Relaxed structures: In0.5625Ga0.4375As/Al0.5625Ga0.4375As0.4375Sb0.5625 on InP(001)

Each layer is strained to the substrate's lattice, and an alloy is one quasirandom cell.

A superlattice of the two layers (Al14As34Ga21In13Sb14), relaxed in r2SCAN:
96
Lattice="8.3226 0 0 0 8.3226 0 0 0 35.6081" pbc="T T T"
In 0.008 4.174 0.663
Ga 4.162 4.198 0.833
In 8.302 8.312 0.769
In 4.19 8.288 0.942
As 2.136 4.246 2.207
As 6.196 4.167 2.241
As 2.038 8.228 2.391
As 6.293 0.003 2.466
Ga 6.248 2.154 3.725
Ga 2.073 6.176 3.72
Ga 6.256 6.176 3.711
In 2.075 2.136 3.767
As 4.17 6.144 5.064
As 8.32 6.13 5.092
As 4.281 2.179 5.188
As 8.205 2.188 5.208
Ga 4.204 4.203 6.578
Ga 8.288 4.198 6.605
In 4.204 8.283 6.591
In 8.278 8.284 6.623
As 2.092 4.168 7.896
As 6.238 4.267 8.017
As 2.098 0.01 8.113
As 6.22 8.218 8.234
In 6.223 2.146 9.589
In 2.109 2.16 9.586
In 2.105 6.178 9.578
Ga 6.227 6.176 9.578
As 8.216 6.201 10.997
As 0.004 2.106 11.121
As 4.277 6.116 11.078
As 4.168 2.212 11.207
Ga 4.214 4.209 12.643
In 4.201 8.286 12.564
In 8.275 8.275 12.587
In 8.273 4.198 12.664
As 2.187 4.285 14.04
As 2.088 8.204 14.08
As 6.224 0.001 14.215
As 6.136 4.166 14.208
In 2.113 2.091 15.48
Ga 2.114 6.238 15.525
Ga 6.202 2.066 15.579
Ga 6.206 6.26 15.572
As 8.253 2.078 16.945
As 0.015 6.243 16.875
As 4.221 2.059 17.048
As 4.141 6.264 16.978
Al 8.312 4.177 18.24
Al 4.17 4.176 18.332
Ga 0.046 8.305 18.289
Ga 4.094 8.306 18.419
As 2.018 8.315 19.79
Sb 2.041 4.164 19.86
Sb 6.283 4.19 19.894
Sb 6.284 8.295 19.884
Al 1.963 1.946 21.296
Al 1.978 6.373 21.32
Ga 6.355 2.077 21.422
Al 6.362 6.244 21.514
As 0.043 2.043 22.849
Sb 4.131 2.047 22.818
As 0.068 6.279 22.888
Sb 4.116 6.284 22.898
Al 0.106 4.148 24.195
Al 0.014 0.014 24.297
Al 4.024 4.13 24.397
Ga 4.167 0.043 24.472
As 2.036 0.027 25.745
As 6.298 0.024 25.749
As 2.002 4.126 25.769
Sb 6.284 4.145 25.767
Al 2.052 6.253 27.064
Ga 1.985 2.054 27.182
Ga 6.263 6.366 27.197
Ga 6.353 1.963 27.269
As 0.041 2.016 28.7
Sb 4.137 2.04 28.702
Sb 0.035 6.282 28.725
Sb 4.121 6.284 28.698
Al 0.009 4.031 30.095
Al 4.164 4.159 30.241
Ga 4.034 0.007 30.343
Ga 0.102 0.092 30.258
As 2.04 0.027 31.805
Sb 6.256 0.03 31.76
Sb 2.03 4.144 31.76
Sb 6.303 4.125 31.753
Al 1.98 6.337 33.246
Al 1.997 1.995 33.294
Al 6.364 6.238 33.307
Ga 6.301 2.077 33.375
As 0.013 2.043 34.742
As 0.019 6.283 34.713
Sb 4.167 6.196 34.76
Sb 4.138 2.13 34.857
